Relaxed structures from a DFT study of these cases:
- bis(cyclopentadienyl)dihydridomolybdenum adsorbed on amorphous Si3N4 with 4.3 NH2 and 4.3 NH per nm²
- the reaction N-H* + MoCp2H2 → N-MoH2(C5H5)* + CpH (MoCp2H2 = bis(cyclopentadienyl)dihydridomolybdenum) on amorphous Si3N4 with 4.3 NH2 and 4.3 NH per nm²
- the reaction N-H* + MoCp2H2 → N-MoH(C5H5)2* + H2 (MoCp2H2 = bis(cyclopentadienyl)dihydridomolybdenum) on amorphous Si3N4 with 4.3 NH2 and 4.3 NH per nm²

They can include metastable forms and reference structures, such as a clean host or a free molecule. Learned potentials proposed many of the starting structures, and made any amorphous part.

A slab (H28N46Si31), relaxed in r2SCAN+rVV10 with the first 39 atoms held:
105
Lattice="10.7284 0 0 0.5929 10.8538 0 0 0 30" pbc="T T F"
H 2.188 4.547 6
H 5.754 2.33 6.18
H 10.494 4.26 6.169
H 3.997 7.335 6.398
H 6.981 8.052 6.418
H 3.483 2.948 6.589
H 6.258 10.457 6.727
H 5.228 4.858 6.786
Si 1.007 4.578 6.898
H 1.956 8.568 7.009
H 10.335 1.802 7.178
N 3.734 6.919 7.282
Si 5.192 1.868 7.478
N 3.711 2.662 7.536
N 8.811 6.255 7.483
H 2.967 10.382 7.474
N 5.474 0.144 7.553
H 8.732 0.884 7.606
H 11.187 8.916 7.608
N 0.959 6.191 7.706
Si 7.428 7.49 7.714
N 8.138 0.096 7.828
Si 4.791 5.75 7.882
Si 2.231 7.385 7.867
N 10.335 8.554 8.019
N 1.193 3.546 8.276
Si 10.277 6.88 8.401
N 3.258 10.443 8.433
Si 10.619 2.415 8.501
N 6.178 6.616 8.522
Si 6.696 0.455 8.708
N 6.376 2.136 8.84
Si 2.89 3.427 8.774
Si 9.291 9.658 8.783
Si 8.696 4.95 8.914
N 7.897 8.588 8.904
N 9.094 3.269 8.985
N 3.942 4.813 9.137
N 2.371 7.853 9.543
Si 2.26 0.795 9.617
N 0.538 1.134 9.559
Si 3.486 9.26 9.627
Si 7.498 3.029 9.837
N 9.799 5.966 9.785
N 7.273 4.739 9.889
N 3.068 2.265 10.006
N 4.98 8.624 9.999
Si 6.639 8.916 10.04
Si 6.425 6.198 10.215
N 7.101 10.53 10.345
N 9.644 10.518 10.317
Si 3.917 5.096 10.823
N 3.429 10.558 10.805
Si 10.525 0.267 10.897
Si 1.963 7.066 11.1
N 7.039 7.587 11.096
N 5.013 6.282 11.247
N 2.291 5.343 11.269
Si 10.036 5.743 11.444
N 7.791 2.459 11.457
Si 8.424 10.338 11.511
Si 3.646 2.45 11.633
N 4.625 3.793 11.604
Si 4.701 7.942 11.613
N 0.966 9.681 11.611
N 10.529 4.111 11.802
N 11.109 7.052 11.762
N 3.034 7.988 12.146
N 4.741 1.272 12.245
N 10.482 1.356 12.266
Si 9.441 2.778 12.273
Si 4.383 10.704 12.259
Si 1.448 4.259 12.396
Si 10.636 8.575 12.423
N 8.957 8.863 12.377
Si 6.453 1.778 12.537
H 5.099 4.015 12.474
N 8.718 6.014 12.5
Si 7.921 7.504 12.539
N 2.221 2.7 12.61
N 5.269 9.275 12.582
Si 2.147 9.365 12.839
N 7.386 0.391 12.9
Si 1.264 1.387 13.239
H 8.614 5.337 13.248
N 2.953 10.826 13.313
H 5.75 9.11 13.459
H 7.841 10.668 13.717
N 6.211 2.89 13.817
N 9.044 3.226 13.907
N 0.86 8.812 13.876
N 1.412 4.961 13.973
H 1.483 5.966 14.035
N 7.042 7.626 14.037
H 6.98 3.437 14.175
H 6.442 6.844 14.27
H 9.884 3.562 14.373
H 8.681 2.461 14.464
H 5.454 2.745 14.465
H 0.951 8.147 14.629
H 1.965 4.511 14.685
H 7.633 7.823 14.835
N 0.758 1.737 14.85
H 10.667 1.213 15.131
H 1.483 1.562 15.535

A slab (C10H38MoN46Si31), relaxed in r2SCAN+rVV10 with the first 39 atoms held:
126
Lattice="10.7284 0 0 0.5929 10.8538 0 0 0 30" pbc="T T F"
H 2.188 4.547 6
H 5.754 2.33 6.18
H 10.494 4.26 6.169
H 3.997 7.335 6.398
H 6.981 8.052 6.418
H 3.483 2.948 6.589
H 6.258 10.457 6.727
H 5.228 4.858 6.786
Si 1.007 4.578 6.898
H 1.956 8.568 7.009
H 10.335 1.802 7.178
N 3.734 6.919 7.282
Si 5.192 1.868 7.478
N 3.711 2.662 7.536
N 8.811 6.255 7.483
H 2.967 10.382 7.474
N 5.474 0.144 7.553
H 8.732 0.884 7.606
H 11.187 8.916 7.608
N 0.959 6.191 7.706
Si 7.428 7.49 7.714
N 8.138 0.096 7.828
Si 4.791 5.75 7.882
Si 2.231 7.385 7.867
N 10.335 8.554 8.019
N 1.193 3.546 8.276
Si 10.277 6.88 8.401
N 3.258 10.443 8.433
Si 10.619 2.415 8.501
N 6.178 6.616 8.522
Si 6.696 0.455 8.708
N 6.376 2.136 8.84
Si 2.89 3.427 8.774
Si 9.291 9.658 8.783
Si 8.696 4.95 8.914
N 7.897 8.588 8.904
N 9.094 3.269 8.985
N 3.942 4.813 9.137
N 2.371 7.853 9.543
Si 2.266 0.796 9.614
N 0.546 1.138 9.553
Si 3.484 9.259 9.629
Si 7.494 3.034 9.834
N 9.794 5.972 9.789
N 7.276 4.747 9.895
N 3.068 2.269 10.01
N 4.979 8.627 9.985
Si 6.635 8.922 10.035
Si 6.423 6.208 10.227
N 7.103 10.534 10.334
N 9.655 10.536 10.296
Si 3.914 5.089 10.822
N 3.428 10.559 10.805
Si 10.537 0.265 10.885
Si 1.973 7.068 11.103
N 5.004 6.274 11.24
N 6.978 7.624 11.151
N 2.29 5.339 11.272
N 7.783 2.462 11.453
Si 10.017 5.765 11.454
Si 8.438 10.336 11.48
Si 3.639 2.455 11.638
N 4.629 3.79 11.61
Si 4.743 7.942 11.611
N 0.974 9.677 11.593
N 10.503 4.126 11.824
N 0.392 7.049 11.772
N 3.052 7.995 12.136
N 4.732 1.27 12.243
N 10.486 1.355 12.252
Si 9.431 2.768 12.263
N 8.971 8.865 12.32
Si 4.371 10.707 12.262
Si 1.43 4.271 12.397
Si 10.639 8.579 12.409
Si 6.445 1.768 12.521
H 5.088 4.026 12.485
N 8.705 6.054 12.514
N 2.214 2.717 12.618
Si 7.894 7.549 12.617
N 5.231 9.281 12.619
Si 2.153 9.367 12.825
N 7.386 0.384 12.866
Si 1.258 1.394 13.232
H 8.566 5.334 13.209
H 5.962 9.193 13.32
N 2.94 10.838 13.308
H 7.79 10.614 13.633
N 6.194 2.844 13.836
N 9.025 3.136 13.913
N 0.859 8.837 13.866
N 1.383 4.984 13.983
H 1.44 5.995 13.991
N 7.073 7.761 14.104
H 6.14 7.369 14.163
H 6.998 3.266 14.276
H 8.677 2.318 14.406
H 9.878 3.407 14.398
H 5.439 2.64 14.472
H 2.048 4.599 14.638
H 0.923 8.178 14.627
H 7.168 5.176 14.728
N 0.753 1.758 14.847
H 9.249 10.27 14.979
H 9.305 7.797 15.057
H 6.533 10.387 15.094
H 10.717 1.175 15.166
H 9.775 5.457 15.257
H 1.508 1.66 15.515
C 7.585 5.496 15.666
C 8.618 9.993 15.811
C 8.959 5.68 15.928
C 7.202 10.078 15.882
Mo 7.967 7.789 16.055
C 6.824 5.921 16.779
H 5.752 5.86 16.882
C 9.089 9.457 17.053
C 6.768 9.567 17.111
C 9.086 6.224 17.24
H 10.122 9.361 17.345
H 5.743 9.488 17.437
C 7.765 6.359 17.771
H 10.013 6.431 17.751
C 7.937 9.193 17.851
H 7.511 6.679 18.766
H 7.946 8.832 18.865

A slab (C10H38MoN46Si31), relaxed in r2SCAN+rVV10 with the first 39 atoms held:
126
Lattice="10.7284 0 0 0.5929 10.8538 0 0 0 30" pbc="T T F"
H 2.188 4.547 6
H 5.754 2.33 6.18
H 10.494 4.26 6.169
H 3.997 7.335 6.398
H 6.981 8.052 6.418
H 3.483 2.948 6.589
H 6.258 10.457 6.727
H 5.228 4.858 6.786
Si 1.007 4.578 6.898
H 1.956 8.568 7.009
H 10.335 1.802 7.178
N 3.734 6.919 7.282
Si 5.192 1.868 7.478
N 3.711 2.662 7.536
N 8.811 6.255 7.483
H 2.967 10.382 7.474
N 5.474 0.144 7.553
H 8.732 0.884 7.606
H 11.187 8.916 7.608
N 0.959 6.191 7.706
Si 7.428 7.49 7.714
N 8.138 0.096 7.828
Si 4.791 5.75 7.882
Si 2.231 7.385 7.867
N 10.335 8.554 8.019
N 1.193 3.546 8.276
Si 10.277 6.88 8.401
N 3.258 10.443 8.433
Si 10.619 2.415 8.501
N 6.178 6.616 8.522
Si 6.696 0.455 8.708
N 6.376 2.136 8.84
Si 2.89 3.427 8.774
Si 9.291 9.658 8.783
Si 8.696 4.95 8.914
N 7.897 8.588 8.904
N 9.094 3.269 8.985
N 3.942 4.813 9.137
N 2.371 7.853 9.543
Si 2.254 0.793 9.614
N 0.53 1.133 9.562
Si 3.486 9.259 9.629
Si 7.496 3.031 9.837
N 9.807 5.958 9.786
N 7.274 4.741 9.89
N 3.068 2.261 9.999
N 4.979 8.63 9.998
Si 6.639 8.916 10.036
Si 6.428 6.203 10.214
N 7.096 10.531 10.344
N 9.635 10.505 10.328
Si 3.915 5.104 10.82
N 3.415 10.558 10.808
Si 10.514 0.265 10.899
Si 1.964 7.077 11.106
N 7.035 7.593 11.09
N 5.014 6.281 11.241
N 2.29 5.354 11.271
N 7.79 2.466 11.46
Si 10.032 5.752 11.452
Si 8.409 10.325 11.524
Si 3.648 2.454 11.621
N 4.626 3.797 11.595
Si 4.733 7.942 11.619
N 0.952 9.68 11.616
N 10.528 4.12 11.841
N 11.106 7.062 11.766
N 3.048 7.998 12.146
N 4.738 1.278 12.238
Si 4.381 10.712 12.248
N 10.479 1.357 12.27
Si 9.434 2.778 12.275
Si 1.467 4.272 12.399
Si 10.614 8.577 12.432
N 8.924 8.852 12.415
Si 6.449 1.78 12.538
H 5.079 4.032 12.471
N 8.722 6.026 12.51
N 2.221 2.702 12.587
Si 7.855 7.493 12.591
N 5.281 9.295 12.575
Si 2.144 9.369 12.829
N 7.38 0.397 12.905
Si 1.268 1.401 13.221
H 8.547 5.294 13.189
N 2.948 10.834 13.315
H 5.753 9.144 13.457
H 7.785 10.666 13.712
N 6.188 2.866 13.837
N 9 3.191 13.915
N 0.863 8.822 13.878
N 1.623 4.995 13.96
H 6.549 6.418 14.023
N 6.884 7.38 13.992
H 1.307 5.949 14.061
H 6.906 3.474 14.199
H 8.561 2.42 14.408
H 5.348 2.81 14.388
H 9.848 3.412 14.428
H 4.196 7.433 14.509
H 0.972 8.173 14.644
N 0.782 1.82 14.835
H 1.349 4.43 14.753
H 9.467 6.89 14.814
H 10.734 1.259 15.167
H 6.963 9.553 15.151
H 9.466 9.511 15.27
H 4.476 9.964 15.27
H 1.541 1.707 15.498
C 4.526 7.759 15.485
C 9.134 7.37 15.724
C 9.089 8.764 15.95
C 4.716 9.1 15.872
Mo 6.856 8.096 15.985
H 4.863 5.83 16.543
C 4.935 6.906 16.534
C 8.55 6.698 16.811
H 8.449 5.63 16.918
C 8.497 8.987 17.234
C 5.233 9.116 17.204
C 5.348 7.754 17.618
H 8.399 9.939 17.729
C 8.17 7.704 17.768
H 5.416 9.994 17.802
H 5.629 7.414 18.599
H 7.783 7.514 18.754

A slab (C5H34MoN46Si31), relaxed in r2SCAN+rVV10 with the first 39 atoms held:
117
Lattice="10.7284 0 0 0.5929 10.8538 0 0 0 30" pbc="T T F"
H 2.188 4.547 6
H 5.754 2.33 6.18
H 10.494 4.261 6.169
H 3.997 7.335 6.398
H 6.981 8.052 6.417
H 3.483 2.948 6.589
H 6.258 10.457 6.727
H 5.228 4.859 6.786
Si 1.007 4.577 6.898
H 1.956 8.568 7.009
H 10.335 1.802 7.178
N 3.734 6.919 7.282
Si 5.192 1.868 7.478
N 3.711 2.662 7.536
N 8.811 6.255 7.483
H 2.967 10.382 7.474
N 5.474 0.144 7.553
H 8.732 0.884 7.606
H 11.187 8.916 7.608
N 0.959 6.191 7.706
Si 7.428 7.49 7.714
N 8.138 0.096 7.828
Si 4.791 5.75 7.882
Si 2.231 7.385 7.867
N 10.335 8.554 8.019
N 1.193 3.546 8.275
Si 10.277 6.88 8.401
N 3.258 10.443 8.433
Si 10.619 2.415 8.501
N 6.178 6.616 8.522
Si 6.697 0.455 8.707
N 6.376 2.136 8.839
Si 2.889 3.427 8.774
Si 9.291 9.658 8.783
Si 8.696 4.95 8.914
N 7.897 8.588 8.904
N 9.094 3.269 8.985
N 3.942 4.813 9.137
N 2.371 7.853 9.543
Si 2.259 0.797 9.613
N 0.537 1.137 9.558
Si 3.482 9.262 9.633
Si 7.497 3.028 9.839
N 9.807 5.956 9.786
N 7.275 4.74 9.895
N 3.075 2.261 9.996
N 4.979 8.642 10.027
Si 6.641 8.914 10.039
Si 6.416 6.195 10.214
N 7.097 10.53 10.342
N 9.639 10.529 10.314
Si 3.914 5.097 10.823
N 3.416 10.562 10.807
Si 10.522 0.268 10.893
Si 1.964 7.069 11.104
N 7.033 7.582 11.092
N 5.003 6.286 11.239
N 2.288 5.346 11.268
Si 10.049 5.741 11.448
N 7.79 2.456 11.459
Si 8.417 10.344 11.509
Si 3.656 2.446 11.62
N 4.629 3.794 11.598
Si 4.701 7.941 11.632
N 0.961 9.676 11.593
N 10.533 4.108 11.83
N 11.11 7.059 11.757
N 4.743 1.263 12.228
N 3.031 7.992 12.153
Si 4.382 10.7 12.249
N 10.485 1.35 12.269
Si 9.438 2.767 12.275
N 8.943 8.857 12.348
Si 1.47 4.257 12.397
Si 10.622 8.581 12.411
Si 6.451 1.77 12.544
H 5.083 4.021 12.478
N 8.752 6.031 12.522
Si 7.911 7.499 12.531
N 2.227 2.69 12.583
N 5.289 9.272 12.609
Si 2.133 9.372 12.828
N 7.388 0.389 12.906
Si 1.274 1.392 13.227
H 8.511 5.273 13.152
N 2.951 10.821 13.315
H 5.421 9.149 13.618
H 7.801 10.647 13.704
N 6.178 2.87 13.826
N 9 3.196 13.904
N 0.837 8.837 13.863
N 1.617 4.976 13.957
H 1.284 5.923 14.068
N 7.086 7.416 14.074
H 6.909 3.452 14.203
H 8.573 2.431 14.416
H 5.386 2.737 14.434
H 9.837 3.454 14.419
H 1.354 4.402 14.747
H 7.753 6.887 14.679
H 0.889 8.219 14.658
N 0.786 1.818 14.833
H 3.052 8.099 15.042
H 10.731 1.271 15.171
H 3.906 5.551 15.214
H 1.539 1.717 15.503
Mo 5.89 7.599 15.557
H 5.806 9.279 15.553
C 3.691 7.701 15.811
C 4.154 6.341 15.91
H 6.98 8 16.766
C 4.156 8.399 16.966
C 4.954 6.25 17.1
H 3.996 9.446 17.167
H 5.451 5.37 17.477
C 4.918 7.519 17.746
H 5.451 7.776 18.646

A slab (C5H34MoN46Si31), relaxed in r2SCAN+rVV10 with the first 39 atoms held:
117
Lattice="10.7284 0 0 0.5929 10.8538 0 0 0 30" pbc="T T F"
H 2.188 4.547 6
H 5.754 2.33 6.18
H 10.494 4.26 6.169
H 3.997 7.335 6.398
H 6.981 8.052 6.418
H 3.483 2.948 6.589
H 6.258 10.457 6.727
H 5.228 4.858 6.786
Si 1.007 4.578 6.898
H 1.956 8.568 7.009
H 10.335 1.802 7.178
N 3.734 6.919 7.282
Si 5.192 1.868 7.478
N 3.711 2.662 7.536
N 8.811 6.255 7.483
H 2.967 10.382 7.474
N 5.474 0.144 7.553
H 8.732 0.884 7.606
H 11.187 8.916 7.608
N 0.959 6.191 7.706
Si 7.428 7.49 7.714
N 8.138 0.096 7.828
Si 4.791 5.75 7.882
Si 2.231 7.385 7.867
N 10.335 8.554 8.019
N 1.193 3.546 8.275
Si 10.277 6.88 8.401
N 3.258 10.443 8.433
Si 10.619 2.415 8.501
N 6.178 6.616 8.522
Si 6.696 0.455 8.708
N 6.376 2.136 8.839
Si 2.89 3.427 8.774
Si 9.291 9.658 8.783
Si 8.696 4.95 8.914
N 7.897 8.588 8.904
N 9.094 3.269 8.985
N 3.942 4.813 9.137
N 2.371 7.853 9.543
Si 2.264 0.797 9.614
N 0.545 1.147 9.56
Si 3.469 9.263 9.644
Si 7.49 3.031 9.845
N 9.792 5.973 9.789
N 7.276 4.748 9.898
N 3.079 2.262 9.997
N 4.973 8.654 10.016
Si 6.624 8.932 10.003
Si 6.403 6.199 10.218
N 7.098 10.534 10.336
N 9.645 10.555 10.288
Si 3.913 5.072 10.824
N 3.411 10.565 10.814
Si 10.525 0.276 10.885
Si 2.001 7.069 11.112
N 6.913 7.645 11.146
N 4.992 6.263 11.228
N 2.297 5.339 11.275
N 7.766 2.455 11.467
Si 10.039 5.755 11.452
Si 8.438 10.33 11.478
Si 3.641 2.436 11.627
N 4.634 3.771 11.606
Si 4.79 7.931 11.635
N 0.959 9.673 11.568
N 10.514 4.118 11.822
N 0.411 7.042 11.759
N 3.081 8.023 12.138
N 4.719 1.239 12.238
N 10.454 1.355 12.265
Si 9.417 2.781 12.273
N 8.967 8.835 12.252
Si 4.318 10.708 12.302
Si 1.453 4.265 12.399
Si 10.632 8.566 12.379
Si 6.428 1.746 12.549
H 5.057 4.015 12.496
N 8.728 6.06 12.511
N 2.206 2.696 12.581
Si 7.886 7.53 12.554
H 6.198 9.588 12.724
N 5.231 9.264 12.766
Si 2.121 9.364 12.811
N 7.311 0.312 12.868
Si 1.235 1.409 13.226
H 8.49 5.31 13.152
N 2.885 10.841 13.303
N 0.828 8.824 13.84
H 7.965 10.707 13.767
N 6.184 2.81 13.856
N 8.99 3.226 13.897
N 1.567 4.977 13.963
N 7.036 7.643 14.025
H 1.137 5.882 14.096
H 6.873 3.469 14.179
H 8.536 2.498 14.436
H 9.825 3.495 14.408
H 5.406 2.668 14.48
H 0.914 8.185 14.616
H 1.378 4.368 14.747
H 7.642 7.212 14.719
N 0.759 1.834 14.833
H 3.277 6.916 14.925
Mo 5.604 8.594 15.092
H 10.696 1.308 15.181
H 2.751 9.593 15.314
H 5.855 10.271 15.273
H 1.514 1.734 15.502
C 3.753 7.581 15.632
C 3.474 8.984 15.825
H 6.883 8.521 16.164
C 4.767 7.214 16.591
H 5.189 6.232 16.741
C 4.293 9.448 16.879
H 4.342 10.465 17.231
C 5.084 8.38 17.347
H 5.81 8.435 18.141

A slab (C10H40MoN46Si31), relaxed in r2SCAN+rVV10 with the first 39 atoms held:
128
Lattice="10.7284 0 0 0.5929 10.8538 0 0 0 30" pbc="T T F"
H 2.188 4.547 6
H 5.754 2.33 6.18
H 10.494 4.261 6.169
H 3.997 7.335 6.398
H 6.981 8.052 6.417
H 3.483 2.948 6.589
H 6.258 10.457 6.727
H 5.228 4.859 6.786
Si 1.007 4.577 6.898
H 1.956 8.568 7.009
H 10.335 1.802 7.178
N 3.734 6.919 7.282
Si 5.192 1.868 7.478
N 3.711 2.662 7.536
N 8.811 6.255 7.483
H 2.967 10.382 7.474
N 5.474 0.144 7.553
H 8.732 0.884 7.606
H 11.187 8.916 7.608
N 0.959 6.191 7.706
Si 7.428 7.49 7.714
N 8.138 0.096 7.828
Si 4.791 5.75 7.882
Si 2.231 7.385 7.867
N 10.335 8.554 8.019
N 1.193 3.546 8.275
Si 10.277 6.88 8.401
N 3.258 10.443 8.433
Si 10.619 2.415 8.501
N 6.178 6.616 8.522
Si 6.697 0.455 8.707
N 6.376 2.136 8.839
Si 2.889 3.427 8.774
Si 9.291 9.658 8.783
Si 8.696 4.95 8.914
N 7.897 8.588 8.904
N 9.094 3.269 8.985
N 3.942 4.813 9.137
N 2.371 7.853 9.543
Si 2.267 0.796 9.617
N 0.546 1.14 9.557
Si 3.486 9.26 9.63
Si 7.498 3.027 9.838
N 9.793 5.972 9.783
N 7.278 4.741 9.9
N 3.078 2.263 10.002
N 4.98 8.624 9.995
Si 6.638 8.92 10.039
Si 6.424 6.2 10.217
N 7.106 10.532 10.343
N 9.653 10.536 10.307
Si 3.924 5.087 10.827
N 3.433 10.56 10.808
Si 10.536 0.273 10.897
Si 1.971 7.058 11.104
N 7.022 7.596 11.109
N 5.012 6.278 11.247
N 2.305 5.333 11.303
Si 10.029 5.747 11.437
N 7.794 2.447 11.456
Si 8.437 10.343 11.499
Si 3.657 2.447 11.628
N 4.649 3.782 11.59
Si 4.713 7.941 11.614
N 0.971 9.678 11.596
N 10.507 4.11 11.775
N 0.386 7.044 11.754
N 3.04 7.989 12.136
N 4.742 1.266 12.252
N 10.505 1.358 12.27
Si 9.447 2.759 12.264
N 8.977 8.864 12.338
Si 4.379 10.701 12.27
H 5.158 3.991 12.443
Si 1.42 4.238 12.385
Si 10.647 8.572 12.405
Si 6.458 1.76 12.541
N 8.737 6.041 12.522
Si 7.928 7.529 12.543
N 2.228 2.709 12.591
N 5.256 9.272 12.595
Si 2.146 9.363 12.824
N 7.394 0.378 12.899
H 8.511 5.316 13.191
Si 1.301 1.394 13.268
N 2.942 10.815 13.317
H 5.819 9.129 13.428
H 7.859 10.65 13.714
N 6.222 2.879 13.817
N 9.064 3.217 13.905
N 0.863 8.804 13.864
N 1.224 4.807 14.01
N 7.092 7.73 14.042
H 0.812 5.727 14.11
H 7.025 3.371 14.185
H 4.401 5.037 14.216
H 9.843 3.747 14.291
H 6.411 7.034 14.321
H 8.868 2.433 14.517
H 5.476 2.721 14.477
H 0.96 8.128 14.609
H 2.007 4.741 14.654
H 3.191 7.35 14.752
H 7.705 7.902 14.829
N 0.994 1.698 14.925
C 4.608 5.673 15.061
H 0.529 2.552 15.191
C 3.987 6.922 15.337
H 0.668 0.912 15.471
H 6.309 4.652 16.113
C 5.621 5.481 16.063
H 2.836 2.662 16.216
H 2.178 5.894 16.467
C 4.59 7.49 16.484
H 4.315 8.43 16.932
C 5.605 6.608 16.952
C 3.01 3.249 17.107
Mo 3.665 5.445 17.12
H 0.977 4.051 17.529
H 5.176 2.951 17.581
C 4.23 3.4 17.84
C 2.009 3.954 17.826
H 6.27 6.788 17.781
H 3.099 6.674 18.119
C 3.978 4.205 18.998
C 2.595 4.538 18.975
H 2.083 5.146 19.703
H 4.682 4.467 19.771
